Relaxed surfaces of TiScSn (I4/mmm)

Miller indices refer to the conventional cell with roughly a = 4.1 Å, c = 15.4 Å. A slab's termination, or an adsorbate's site, needn't be the most stable one. Unless it was free, the lattice is the bulk crystal's, which may come from another functional.

A (112) slab (8 Sc, 8 Sn and 8 Ti atoms, net moment 14.1 μB), relaxed in r2SCAN:
24
Lattice="5.8442 0 0 0 8.1867 0 0 0 24.3512" pbc="T T F"
Sn 0 1.839 7.338
Sc 2.922 2.39 7.817
Ti 1.352 7.69 8.286
Ti 4.492 7.69 8.286
Sc 0 4.632 8.547
Sn 2.922 5.296 8.483
Sn 2.922 0.869 10.293
Sc 0 1.43 10.372
Ti 1.441 6.624 10.765
Ti 4.404 6.624 10.765
Sc 2.922 3.747 11.131
Sn 0 4.196 11.459
Sn 0 8.006 12.893
Sc 2.922 0.267 13.22
Ti 1.441 5.577 13.586
Ti 4.404 5.577 13.586
Sc 0 2.584 13.979
Sn 2.922 3.146 14.058
Sc 0 7.569 15.805
Sn 2.922 6.905 15.868
Ti 1.352 4.512 16.066
Ti 4.492 4.512 16.066
Sc 2.922 1.625 16.534
Sn 0 2.175 17.013

A (001) slab (4 Sc, 4 Sn and 4 Ti atoms, net moment 6.7 μB), relaxed in r2SCAN:
12
Lattice="4.1325 0 0 0 4.1325 0 0 0 27.737" pbc="T T F"
Sc 0 0 7.629
Sn 2.066 2.066 7.925
Ti 2.066 0 10.041
Ti 0 2.066 10.041
Sn 2.066 2.066 12.096
Sc 0 0 12.651
Sc 2.066 2.066 15.086
Sn 0 0 15.641
Ti 2.066 0 17.696
Ti 0 2.066 17.696
Sn 0 0 19.812
Sc 2.066 2.066 20.108

A (312) slab (16 Sc, 16 Sn and 16 Ti atoms, net moment 26.2 μB), relaxed in r2SCAN:
48
Lattice="8.1867 0 0 4.0146 12.3843 0 0 0 24.5127" pbc="T T F"
Sn 1.4 1.028 7.367
Sc 8.635 7.333 7.835
Sn 3.182 8.202 7.853
Ti 7.098 3.045 7.999
Ti 4.507 10.741 8.032
Sc 4.405 1.491 8.281
Sn 6.957 9.468 8.56
Ti 5.517 6.937 8.996
Sn 4.381 4.219 9.111
Ti 7.534 0.65 9.231
Sc 1.56 3.158 9.265
Sc 9.763 10.189 9.348
Sn 7.97 5.383 9.814
Sc 6.34 11.948 10.096
Sc 2.643 6.501 10.288
Ti 4.539 9.148 10.291
Ti 6.575 2.916 10.568
Sn 5.154 0.3 10.81
Sc 7.519 8.117 11.211
Ti 5.57 5.51 11.421
Sn 0.84 1.618 11.591
Ti 11.644 11.487 11.713
Sc 3.685 2.606 11.815
Sn 10.278 8.952 11.949
Sn 5.938 10.301 12.564
Sc 8.517 4.263 12.698
Ti 4.572 7.766 12.8
Sn 3.174 5.25 12.922
Ti 6.631 1.359 13.091
Sc 8.697 11.136 13.302
Sn 7.047 6.568 13.702
Ti 5.626 3.952 13.945
Sc 1.372 0.367 14.225
Ti 3.49 10.105 14.222
Sc 9.875 7.304 14.416
Sn 4.231 1.485 14.699
Sc 2.454 3.71 15.248
Sc 6.453 9.063 15.165
Ti 4.667 6.219 15.282
Sn 7.82 2.649 15.402
Ti 10.699 12.316 15.517
Sn 9.258 9.785 15.952
Sc 7.796 5.377 16.232
Ti 5.104 3.823 16.514
Ti 3.522 8.512 16.481
Sn 4.847 11.05 16.66
Sc 7.58 11.92 16.677
Sn 2.615 5.84 17.146

A (213) slab (24 Sc, 24 Sn and 24 Ti atoms, net moment 45.8 μB), relaxed in r2SCAN:
72
Lattice="9.2406 0 0 -1.8481 16.2687 0 0 0 25.3249" pbc="T T F"
Sc -0.855 12.92 7.804
Ti 6.422 15.493 7.776
Sc 0.275 4.675 7.864
Sn 2.903 5.7 7.981
Sn 1.906 13.828 7.987
Sn 0.067 1.823 8.32
Sn -0.832 10.03 8.408
Ti 0.935 7.817 8.546
Ti 0.067 15.925 8.63
Sc 2.771 2.845 9.238
Sc 1.843 11.006 9.228
Sc 4.588 13.579 9.238
Ti 2.853 16.228 9.243
Ti 3.552 8.128 9.346
Sc 5.452 5.39 9.373
Sn 8.241 6.207 9.879
Sn 4.678 10.65 10.012
Sn 5.59 2.528 10.097
Ti 6.581 8.494 10.121
Sn 7.385 14.301 10.11
Ti 7.502 0.346 10.153
Sc 8.353 3.371 10.834
Ti 0.92 0.66 10.943
Sc 1.842 5.963 10.899
Ti 0.063 8.78 10.92
Sc 7.44 11.453 10.869
Sc 1.013 14.114 10.928
Ti 3.715 0.934 11.739
Sn 4.61 6.855 11.697
Sn 3.734 14.989 11.683
Ti 2.806 9.1 11.795
Sn 1.837 3.189 12.001
Sn 0.919 11.326 12.004
Sc 3.727 12.109 12.465
Sc 4.615 3.998 12.585
Ti 5.565 9.389 12.61
Ti 6.448 1.265 12.715
Sc 7.398 6.656 12.74
Sc 6.437 14.813 12.859
Sn 0.935 7.465 13.324
Sn 0.005 15.596 13.321
Ti -0.034 1.554 13.53
Sn 7.403 3.799 13.628
Ti -0.943 9.72 13.586
Sn 6.431 11.933 13.642
Ti 2.71 1.873 14.405
Sc 0.93 4.691 14.426
Ti 1.852 9.993 14.382
Sc -0.089 12.808 14.397
Sc 3.66 7.283 14.49
Sc 2.725 15.469 14.456
Ti 5.432 2.16 15.204
Sn 6.423 8.126 15.227
Ti 4.511 10.307 15.172
Sn 2.779 12.622 15.215
Sn 7.335 0.004 15.313
Sn 3.772 4.447 15.446
Ti 8.461 2.526 15.979
Sc 6.56 5.264 15.952
Sc 0.001 7.808 16.087
Ti 7.311 10.695 16.082
Sc 5.577 13.344 16.087
Sc -0.919 15.916 16.097
Ti 0.857 10.997 16.695
Ti 1.837 2.837 16.779
Sn 3.605 0.624 16.917
Sn 2.706 8.831 17.005
Sn -0.131 4.954 17.344
Sn -0.982 13.094 17.338
Sc 2.497 5.979 17.461
Ti 3.743 11.429 17.549
Sc 1.779 14.002 17.521

A (116) slab (12 Sc, 12 Sn and 12 Ti atoms, net moment 21.4 μB), relaxed in r2SCAN:
36
Lattice="5.8442 0 0 0 11.6332 0 0 0 26.4944" pbc="T T F"
Sc 0 3.379 7.655
Sn 2.922 3.785 7.704
Ti 1.386 6.042 8.649
Ti 4.458 6.042 8.649
Sn 0 8.529 8.872
Sc 2.922 1.297 9.428
Sc 2.922 8.778 9.579
Sn 0 1.453 9.78
Ti 1.451 3.93 10.374
Ti 4.393 3.93 10.374
Sn 2.922 6.31 11.06
Sc 0 10.48 11.185
Sc 0 6.761 11.395
Sn 2.922 10.934 11.616
Ti 1.456 1.705 12.322
Ti 4.388 1.705 12.322
Sn 0 4.152 12.888
Sc 2.922 8.407 13.152
Sc 2.922 4.472 13.342
Sn 0 8.727 13.607
Ti 1.456 11.175 14.172
Ti 4.388 11.175 14.172
Sn 2.922 1.945 14.878
Sc 0 6.119 15.099
Sc 0 2.399 15.309
Sn 2.922 6.57 15.435
Ti 1.451 8.95 16.12
Ti 4.393 8.95 16.12
Sn 0 11.426 16.714
Sc 2.922 4.101 16.915
Sc 2.922 11.583 17.066
Sn 0 4.35 17.623
Ti 1.386 6.838 17.846
Ti 4.458 6.838 17.846
Sn 2.922 9.095 18.791
Sc 0 9.501 18.839

A (100) slab (10 Sc, 10 Sn and 10 Ti atoms, net moment 17.7 μB), relaxed in r2SCAN:
30
Lattice="4.1325 0 0 0 15.2948 0 0 0 23.165" pbc="T T F"
Sn 2.066 5.545 7.386
Sn 2.066 9.75 7.386
Ti 0 0 7.534
Sc 2.066 2.508 7.513
Sc 2.066 12.787 7.513
Ti 0 7.647 7.569
Ti 2.066 7.647 9.418
Sn 0 2.073 9.531
Sc 0 5.07 9.511
Sc 0 10.225 9.511
Sn 0 13.222 9.531
Ti 2.066 0 9.618
Ti 0 0 11.583
Sc 2.066 2.632 11.583
Sn 2.066 5.633 11.583
Ti 0 7.647 11.583
Sn 2.066 9.661 11.583
Sc 2.066 12.663 11.583
Ti 2.066 0 13.547
Sn 0 2.073 13.634
Sn 0 13.222 13.634
Sc 0 5.07 13.654
Ti 2.066 7.647 13.747
Sc 0 10.225 13.654
Ti 0 0 15.631
Ti 0 7.647 15.596
Sc 2.066 2.508 15.652
Sc 2.066 12.787 15.652
Sn 2.066 5.545 15.779
Sn 2.066 9.75 15.779

A (211) slab (24 Sc, 24 Sn and 24 Ti atoms, net moment 43 μB), relaxed in r2SCAN:
72
Lattice="9.2406 0 0 -3.6962 15.406 0 0 0 25.9086" pbc="T T F"
Sn 0.554 13.469 7.506
Sn 6.673 5.618 7.676
Ti 3.423 15.111 7.819
Sc 6.578 2.682 8.338
Sc 0.249 10.574 8.28
Ti 4.704 7.442 8.51
Ti -1.536 15.204 8.555
Sn 0.065 1.862 8.755
Sn 2.891 9.616 8.829
Sc -0.02 4.92 8.893
Sc 2.825 12.572 9.079
Sn 5.577 13.404 9.317
Ti 4.854 0.032 9.383
Sn 2.789 5.6 9.437
Ti 7.205 7.679 9.499
Sc 2.745 2.655 9.923
Sc 5.511 10.428 9.971
Ti 1.05 7.802 10.211
Ti 7.493 0.124 10.342
Sc -0.814 12.978 10.379
Sc 5.557 5.219 10.528
Sn -0.937 9.994 10.844
Sn 5.519 2.287 10.983
Ti 0.988 0.206 11.056
Ti 3.829 7.887 11.058
Sn -0.93 5.886 11.476
Sc 8.376 2.89 11.577
Sc 1.926 10.572 11.567
Sn 1.851 13.61 11.563
Ti 3.699 0.338 12.094
Ti 6.489 8.054 12.13
Sc 1.911 5.438 12.254
Sc 4.679 13.142 12.28
Sn 1.841 2.475 12.698
Sn 4.602 10.195 12.763
Ti 0.037 8.144 12.86
Ti 6.431 0.446 13.048
Sn -1.83 13.801 13.146
Sn 4.628 6.115 13.211
Sc -1.907 10.853 13.628
Sc 4.558 3.152 13.655
Ti -0.02 0.535 13.778
Ti 2.769 8.252 13.815
Sc 7.333 5.7 14.331
Sn 0.921 10.385 14.346
Sc 0.846 13.424 14.342
Sn 7.399 2.704 14.433
Ti 2.639 0.702 14.851
Sn 0.95 6.303 14.925
Ti 5.48 8.384 14.853
Sn 3.709 14.002 15.065
Sc 0.912 3.371 15.381
Sc 3.586 11.018 15.529
Ti -1.024 8.466 15.566
Ti 5.418 0.788 15.698
Sc -2.739 13.567 15.938
Sc 3.723 5.935 15.986
Ti 8.504 0.911 16.41
Sn 3.68 2.99 16.472
Ti 1.614 8.558 16.526
Sn 6.436 10.592 16.592
Sc -0.053 11.424 16.83
Sc 6.488 3.67 17.015
Sn -0.119 14.38 17.08
Sn 6.404 6.727 17.153
Ti 1.765 1.147 17.399
Ti 4.308 8.792 17.354
Sc -0.109 5.908 17.571
Sc 2.523 13.422 17.628
Ti -0.65 8.885 18.09
Sn -0.205 2.972 18.233
Sn 2.219 10.527 18.402

A (211) slab (12 Sc, 12 Sn and 12 Ti atoms, net moment 21.7 μB), relaxed in r2SCAN with the first 14 atoms held:
36
Lattice="8.1867 0 0 -3.129 8.6947 0 0 0 25.662" pbc="T T F"
Sn 4.181 4.451 10.873
Ti 7.665 0.794 11.12
Sn -0.166 5.833 11.366
Sc 2.634 6.84 11.726
Ti 6.622 3.365 12.037
Sc -0.705 8.585 12.348
Sn 5.224 0.898 12.708
Ti 5.579 5.936 12.954
Sn 0.877 2.28 13.201
Sc 3.677 3.287 13.56
Ti 4.536 8.507 13.872
Sc 0.338 5.032 14.183
Sn 3.138 6.04 14.543
Ti 6.622 2.383 14.789
Sn 0.492 4.579 7.51
Ti -2.134 6.83 7.763
Sc 3.393 5.301 8.242
Ti -0.482 2.064 8.602
Sn 3.318 8.133 8.787
Sc 0.535 7.106 8.936
Ti 6.529 4.549 9.267
Sn 1.934 0.694 9.367
Sc 4.763 1.687 9.925
Ti 5.553 7 10.277
Sc 1.345 3.49 10.427
Sn -1.218 7.441 15.042
Sc 1.573 8.433 15.405
Ti 5.633 4.878 15.684
Sc 1.393 1.517 15.978
Sn 4.153 2.51 16.408
Ti 4.482 7.652 16.51
Sn -0.181 3.785 17.002
Sc 2.583 4.897 17.107
Ti 6.55 1.313 17.31
Sc -0.413 6.567 17.637
Sn 2.294 7.573 18.265

A (301) slab (16 Sc, 16 Sn and 16 Ti atoms, net moment 28.8 μB), relaxed in r2SCAN with the first 18 atoms held:
48
Lattice="4.1325 0 0 -2.0663 23.035 0 0 0 25.6428" pbc="T T F"
Ti 2.066 15.233 10.88
Sn 0 17.28 11.064
Sc 0 20.265 11.333
Ti 2.066 22.85 11.566
Sc 2.066 2.399 11.799
Sn 2.066 5.384 12.067
Ti 0 7.431 12.252
Sn 2.066 9.478 12.436
Sc 2.066 12.463 12.705
Ti 0 15.048 12.938
Sc 2.066 17.632 13.171
Sn 2.066 20.617 13.439
Ti 0 22.664 13.624
Sn 0 1.676 13.808
Sc 0 4.662 14.077
Ti 2.066 7.246 14.31
Sc 0 9.83 14.543
Sn 0 12.815 14.811
Ti 0 0.316 7.589
Sc 2.066 2.69 7.76
Sn 2.066 5.742 7.908
Ti 0 7.796 8.288
Sn 2.066 9.893 8.273
Sc 2.066 12.895 8.643
Ti 0 15.415 8.863
Sc 2.066 17.902 9.096
Sn 2.066 20.953 9.213
Ti 0 23.001 9.521
Sn 0 2.076 9.743
Sc 0 5.052 9.946
Ti 2.066 7.635 10.139
Sc 0 10.197 10.422
Sn 0 13.176 10.692
Ti 2.066 14.864 14.909
Sn 0 16.899 15.174
Sc 0 19.858 15.43
Ti 2.066 22.42 15.704
Sc 2.066 2.012 15.934
Ti 0 7.173 16.183
Sn 2.066 5.118 16.266
Sn 2.066 9.164 16.575
Sc 2.066 12.19 16.773
Ti 0 14.673 17.001
Sc 2.066 17.134 17.225
Sn 2.066 20.122 17.568
Ti 0 22.179 17.56
Sc 0 3.966 17.806
Sn 0 1.132 18

A (314) slab (18 Sc, 18 Sn and 18 Ti atoms, net moment 34.3 μB), relaxed in r2SCAN with the first 19 atoms held:
54
Lattice="8.1867 0 0 2.086 12.9006 0 0 0 27.045" pbc="T T F"
Sc 3.677 6.024 11.955
Sn 5.224 12.393 12.129
Ti 5.579 1.084 12.175
Sn 8.021 2.674 12.222
Ti 6.622 7.534 12.175
Sc 9.568 9.043 12.396
Sc 2.634 2.222 13.191
Ti 5.579 3.731 13.412
Sn 4.181 8.591 13.366
Ti 6.622 10.181 13.412
Sn 9.064 11.772 13.459
Sc 8.524 5.241 13.633
Sc 3.677 11.32 14.428
Sn 3.138 4.788 14.602
Ti 5.579 6.379 14.649
Ti 6.622 12.829 14.649
Sn 8.021 7.97 14.695
Sc 7.481 1.438 14.87
Sc 2.634 7.517 15.664
Sc 3.577 11.594 7.881
Sn 0.735 1.381 8.344
Sn 6.338 10.988 8.363
Ti 8.689 12.541 8.706
Sc 2.595 7.635 9.064
Sc 3.548 0.74 9.536
Sn 5.302 7.075 9.631
Sn 1.858 10.273 9.704
Ti 6.578 2.077 9.82
Ti 7.566 8.783 9.854
Sc 1.366 3.679 10.038
Sc 4.716 9.849 10.693
Sn 4.204 3.328 10.79
Sn 9.028 6.442 10.909
Ti 7.647 11.398 10.956
Ti 6.581 4.965 11.059
Sc 2.454 12.853 11.126
Sn 2.083 1.01 15.812
Ti 4.58 2.532 15.844
Ti 5.587 8.92 15.896
Sn 6.971 4.15 16.055
Sc 8.488 10.516 16.136
Sc 1.641 3.752 16.895
Ti 4.571 5.418 17.013
Sn 3.139 10.093 16.992
Ti 5.619 11.592 16.972
Sn 5.906 0.377 17.254
Sc 7.587 6.769 17.333
Sc 2.66 12.768 18.006
Ti 4.525 7.895 18.209
Ti 3.323 0.989 18.328
Sn 2.219 6.183 18.46
Sn 6.908 9.437 18.572
Sc 1.603 8.94 19.082
Ti 4.54 10.907 19.327

A (114) slab (10 Sc, 10 Sn and 10 Ti atoms, net moment 18.2 μB), relaxed in r2SCAN:
30
Lattice="5.8442 0 0 2.9221 9.6248 0 0 0 25.0164" pbc="T T F"
Sc 5.844 4.131 7.582
Sn 2.922 4.574 7.601
Sn 5.844 9.443 7.824
Ti 4.458 6.957 8.078
Ti 7.23 6.957 8.078
Sc 5.844 0.178 8.446
Sc 2.922 2.245 9.603
Sn 5.844 2.67 10.061
Ti 4.39 5.19 10.173
Ti 7.299 5.19 10.173
Sn 2.922 7.675 10.385
Sc 5.844 8.174 10.639
Sc 5.844 0.515 12.058
Sn 2.922 0.931 12.394
Ti 1.461 3.415 12.508
Ti 4.383 3.415 12.508
Sn 5.844 5.898 12.623
Sc 2.922 6.315 12.959
Sc 5.844 8.28 14.377
Sn 2.922 8.779 14.631
Ti 1.468 1.64 14.843
Ti 4.377 1.64 14.843
Sn 2.922 4.159 14.956
Sc 5.844 4.584 15.413
Sc 2.922 6.651 16.57
Ti 4.458 9.498 16.938
Ti 7.23 9.498 16.938
Sn 5.844 7.011 17.193
Sn 5.844 2.255 17.415
Sc 2.922 2.698 17.435

A (101) slab (6 Sc, 6 Sn and 6 Ti atoms, net moment 10.9 μB), relaxed in r2SCAN with the first 6 atoms held:
18
Lattice="4.1325 0 0 -2.0663 7.9216 0 0 0 26.1915" pbc="T T F"
Ti 2.066 7.383 11.439
Sc 2.066 1.966 12.116
Sn 2.066 4.859 12.898
Ti 0 6.844 13.434
Sn 0 0.906 13.97
Sc 0 3.8 14.752
Ti 0 0.68 7.601
Sc 2.066 2.955 8.189
Sn 2.066 5.962 8.774
Ti 0 7.917 9.441
Sn 0 2.031 10.043
Sc 0 4.941 10.728
Ti 2.066 6.346 15.409
Sc 2.066 0.926 16.1
Sn 2.066 3.876 16.944
Ti 0 5.877 17.219
Sn 2.066 7.686 17.996
Sc 0 2.568 18.332

A (101) slab (12 Sc, 12 Sn and 12 Ti atoms, net moment 21.9 μB), relaxed in r2SCAN:
36
Lattice="4.1325 0 0 0 15.8432 0 0 0 26.8684" pbc="T T F"
Ti 0 0.747 7.614
Sc 2.066 2.977 8.238
Sc 0 11.151 8.579
Sn 0 13.983 8.761
Sn 2.066 5.904 8.877
Ti 2.066 0.037 9.483
Ti 0 7.762 9.615
Sn 2.066 9.781 9.889
Sn 0 2.022 10.096
Sc 2.066 12.811 10.707
Sc 0 4.886 10.774
Ti 2.066 7.336 11.439
Ti 0 15.279 11.429
Sc 0 9.904 12.071
Sc 2.066 1.962 12.187
Sn 2.066 4.874 12.904
Sn 0 12.761 12.908
Ti 0 6.859 13.416
Ti 2.066 14.75 13.453
Sn 0 0.892 13.964
Sn 2.066 8.848 13.961
Sc 0 3.804 14.681
Sc 2.066 11.705 14.797
Ti 2.066 6.33 15.439
Ti 0 14.273 15.429
Sc 2.066 0.88 16.095
Sc 0 8.798 16.162
Sn 2.066 3.744 16.772
Sn 0 11.828 16.98
Ti 2.066 13.847 17.254
Ti 0 5.728 17.386
Sn 0 15.705 17.991
Sn 2.066 7.626 18.107
Sc 2.066 10.458 18.289
Sc 0 2.789 18.631
Ti 2.066 5.019 19.255

A (310) slab (16 Sc, 16 Sn and 16 Ti atoms, net moment 28.8 μB), relaxed in r2SCAN with the first 20 atoms held:
48
Lattice="10.0587 0 0 1.5696 9.9354 0 0 0 25.3545" pbc="T T F"
Ti 7.936 2.484 10.717
Ti 3.692 7.452 10.717
Sn 0.714 2.329 11.37
Sc 2.992 4.276 11.37
Sc 6.938 7.647 11.37
Sn 9.217 9.594 11.37
Ti 6.239 4.471 12.024
Ti 1.994 9.439 12.024
Sc 5.539 1.295 12.677
Sc 9.485 4.666 12.677
Sn 1.705 6.613 12.677
Sn 4.83 9.284 12.677
Ti 8.785 1.49 13.331
Ti 4.541 6.458 13.331
Sc 1.973 1.686 13.984
Sn 4.251 3.633 13.984
Sn 7.377 6.303 13.984
Sc 9.656 8.25 13.984
Ti 7.087 3.477 14.637
Ti 2.843 8.445 14.637
Sn 10.108 8.774 7.395
Sc 7.896 6.856 7.713
Ti 7.353 3.287 8.284
Ti 2.694 8.356 8.355
Sn 5.586 8.324 8.629
Sc 6.397 0.237 8.837
Sc 10.321 3.674 8.835
Sn 2.548 5.572 8.771
Ti 9.59 0.535 9.406
Ti 5.348 5.529 9.493
Sn 5.086 2.657 9.935
Sc 2.83 0.663 10.098
Sn 8.235 5.301 10.085
Sc 10.492 7.267 10.056
Sn 6.789 0.66 15.27
Sc 2.136 5.298 15.256
Sc 6.102 8.63 15.299
Sn 9.937 3.305 15.419
Ti 9.676 0.433 15.861
Ti 5.434 5.427 15.949
Sc 4.703 2.288 16.519
Sc 8.627 5.724 16.518
Sn 2.417 0.389 16.584
Sn 11.008 7.572 16.726
Ti 3.841 7.541 16.999
Ti 7.671 2.674 17.071
Sc 8.698 9.041 17.642
Sn 6.486 7.123 17.959

A (107) slab (12 Sc, 12 Sn and 12 Ti atoms, net moment 20.8 μB), relaxed in r2SCAN with the first 15 atoms held:
36
Lattice="4.1325 0 0 -2.0663 16.361 0 0 0 28.1921" pbc="T T F"
Sc 0 13.164 11.802
Ti 0 1.669 12.164
Sc 2.066 6.535 12.527
Sn 0 4.456 13.016
Ti 0 16.203 13.13
Sn 2.066 11.589 13.245
Sc 0 9.511 13.734
Ti 2.066 14.377 14.096
Sc 2.066 2.882 14.458
Sn 0 0.803 14.947
Ti 0 12.55 15.062
Sn 2.066 7.936 15.176
Sc 0 5.857 15.665
Ti 2.066 10.723 16.028
Sc 0 15.59 16.39
Sn 0 6.121 7.471
Sc 2.066 4.138 7.985
Sn 0 2.477 9.318
Ti 2.066 6.896 9.272
Sc 2.066 0.52 10.014
Ti 0 5.263 10.239
Sc 2.066 10.108 10.801
Sn 0 8.114 10.955
Ti 2.066 3.478 11.183
Sn 2.066 15.21 11.275
Sn 2.066 13.536 16.935
Sn 2.066 4.275 17.039
Ti 0 8.905 16.985
Sc 0 2.259 17.591
Ti 2.066 7.036 17.962
Sc 0 11.833 18.193
Ti 0 5.176 18.939
Sn 2.066 9.839 18.875
Ti 2.066 3.43 19.705
Sc 0 8.07 20.125
Sn 2.066 6.07 20.785
